Relaxed surfaces of RbCuMnSe2 (I-4m2)

Miller indices refer to the conventional cell with roughly a = 4.2 Å, c = 14.4 Å. A slab's termination, or an adsorbate's site, needn't be the most stable one. Unless it was free, the lattice is the bulk crystal's, which may come from another functional.

A (001) slab (4 Cu, 4 Mn, 4 Rb and 8 Se atoms), relaxed in r2SCAN:
20
Lattice="5.8017 0 0 0 5.8017 0 0 0 30.1754" pbc="T T F"
Rb 2.901 2.898 8.411
Se 0 2.899 10.052
Se 2.901 5.799 10.052
Cu 1.444 1.441 11.524
Mn 4.374 1.426 11.521
Mn 1.428 4.371 11.521
Cu 4.358 4.356 11.523
Se 2.901 2.898 12.968
Se 0 5.799 13.014
Rb 2.901 0 15.088
Rb 0 2.901 15.088
Se 0 0.002 17.207
Se 2.901 2.903 17.161
Mn 1.473 1.475 18.655
Cu 4.345 1.46 18.651
Cu 1.457 4.347 18.652
Mn 4.329 4.331 18.655
Se 2.901 0.002 20.123
Se 0 2.903 20.123
Rb 0 0.003 21.764

A (001) slab (4 Cu, 4 Mn, 4 Rb and 8 Se atoms, net moment 0.1 μB), relaxed in r2SCAN with the first 8 atoms held:
20
Lattice="5.8017 0 0 0 5.8017 0 0 0 28.0766" pbc="T T F"
Rb 0 0 12.989
Rb 2.901 2.901 12.989
Se 2.901 0 15.088
Se 0 2.901 15.088
Cu 1.45 1.45 16.558
Mn 4.351 1.45 16.558
Mn 1.45 4.351 16.558
Cu 4.351 4.351 16.558
Se 0 0 8.16
Se 2.901 2.901 8.16
Mn 1.45 1.45 9.538
Cu 4.351 1.45 9.523
Cu 1.45 4.351 9.523
Mn 4.351 4.351 9.538
Se 2.901 0 11.064
Se 0 2.901 11.064
Se 5.801 0.001 18.074
Se 2.902 2.9 18.074
Rb 2.902 0.001 19.928
Rb 5.801 2.9 19.928

A (103) slab (8 Cu, 8 Mn, 8 Rb and 16 Se atoms), relaxed in r2SCAN with the first 20 atoms held:
40
Lattice="8.2049 0 0 2.0512 9.4241 0 0 0 26.7749" pbc="T T F"
Cu 2.051 0.024 11.057
Cu 6.154 0.024 11.057
Se 4.102 6.996 11.651
Se 8.205 6.996 11.651
Rb 2.051 4.067 11.834
Rb 6.154 4.067 11.834
Se 4.102 1.138 12.017
Se 8.205 1.138 12.017
Mn 2.051 8.109 12.611
Mn 6.154 8.109 12.611
Cu 4.102 6.77 14.164
Cu 8.205 6.77 14.164
Se 4.102 4.317 14.758
Se 8.205 4.317 14.758
Rb 2.051 1.388 14.941
Rb 6.154 1.388 14.941
Se 2.051 7.883 15.124
Se 6.154 7.883 15.124
Mn 2.051 5.43 15.718
Mn 6.154 5.43 15.718
Se 2.052 0.237 8.572
Se 6.154 0.237 8.572
Cu 2.052 2.748 8.561
Cu 6.154 2.748 8.561
Rb 2.051 6.763 8.664
Rb 6.154 6.763 8.664
Se 4.103 3.884 8.846
Se 8.205 3.884 8.846
Mn 4.103 1.373 9.458
Mn 8.205 1.373 9.458
Cu 4.103 4.304 17.242
Cu 8.206 4.304 17.242
Rb 4.103 8.073 17.929
Rb 8.206 8.073 17.929
Se 4.105 1.57 18.09
Se 8.207 1.57 18.09
Se 2.052 5.277 18.291
Se 6.154 5.277 18.291
Mn 2.053 2.842 18.419
Mn 6.156 2.842 18.419

A (105) slab (10 Cu, 10 Mn, 10 Rb and 20 Se atoms), relaxed in r2SCAN with the first 20 atoms held:
50
Lattice="8.2049 0 0 -2.0512 12.4954 0 0 0 27.6171" pbc="T T F"
Mn 2.051 9.483 12.051
Mn 6.154 9.483 12.051
Se 2.051 12.006 12.086
Se 6.154 12.006 12.086
Rb 2.051 2.394 12.637
Rb 6.154 2.394 12.637
Se 0 5.276 13.188
Se 4.102 5.276 13.188
Cu 0 7.799 13.223
Cu 4.102 7.799 13.223
Mn 2.051 6.116 14.394
Mn 6.154 6.116 14.394
Se 2.051 8.639 14.429
Se 6.154 8.639 14.429
Rb 0 11.522 14.98
Rb 4.102 11.522 14.98
Se 0 1.909 15.531
Se 4.102 1.909 15.531
Cu 0 4.432 15.566
Cu 4.102 4.432 15.566
Rb 6.154 9.602 8.111
Se 0 12.139 8.535
Se 4.104 12.141 8.534
Cu 2.052 2.023 9.169
Cu 6.153 2.027 9.17
Mn 4.103 0.442 9.693
Mn 0 0.483 9.709
Se 0.002 3.072 9.727
Se 4.101 3.055 9.729
Rb 2.054 5.768 10.27
Rb 6.15 5.695 10.38
Se -0.006 8.624 10.847
Se 4.108 8.626 10.847
Cu 0.004 11.216 10.836
Cu 4.099 11.217 10.836
Mn 2.07 2.767 16.738
Mn 6.136 2.77 16.738
Se 2.06 5.283 16.812
Se 6.146 5.286 16.81
Rb 4.084 8.124 17.063
Rb 0.015 8.041 17.159
Cu 4.104 1.077 17.891
Cu 0.001 1.578 17.982
Se 2.055 10.988 18.035
Se 6.156 10.577 18.243
Mn -0.121 11.994 18.671
Mn 4.229 11.995 18.671
Se 2.068 1.887 19.166
Se 6.14 1.888 19.166
Rb 4.108 4.496 19.486

A (116) slab (6 Cu, 6 Mn, 6 Rb and 12 Se atoms), relaxed in r2SCAN:
30
Lattice="5.8017 0 0 0 11.2553 0 0 0 25.5318" pbc="T T F"
Se 5.789 5.269 7.927
Rb 0 8.79 8.169
Se 0.009 1.212 8.3
Mn 1.363 3.235 8.336
Cu 4.578 3.191 8.702
Se 2.884 7.695 9.739
Mn 4.327 5.639 9.945
Cu 1.405 5.654 9.934
Rb 2.922 0.029 10.033
Se 2.868 3.578 10.286
Se 5.795 9.883 11.633
Mn 1.458 7.843 11.831
Cu 4.325 7.851 11.824
Rb 0 2.133 11.886
Se 5.784 5.805 12.024
Se 2.884 0.842 13.51
Rb 2.901 4.515 13.648
Cu 1.424 10.052 13.709
Mn 4.359 10.059 13.702
Se 2.894 8.019 13.9
Se 5.769 3.07 15.248
Rb 0.022 6.619 15.501
Mn 1.427 1.009 15.588
Cu 4.306 0.995 15.6
Se 5.785 10.208 15.794
Cu 1.677 3.458 16.832
Mn 4.264 3.413 17.199
Se 2.911 5.437 17.233
Rb 2.901 9.113 17.365
Se 2.888 1.379 17.607
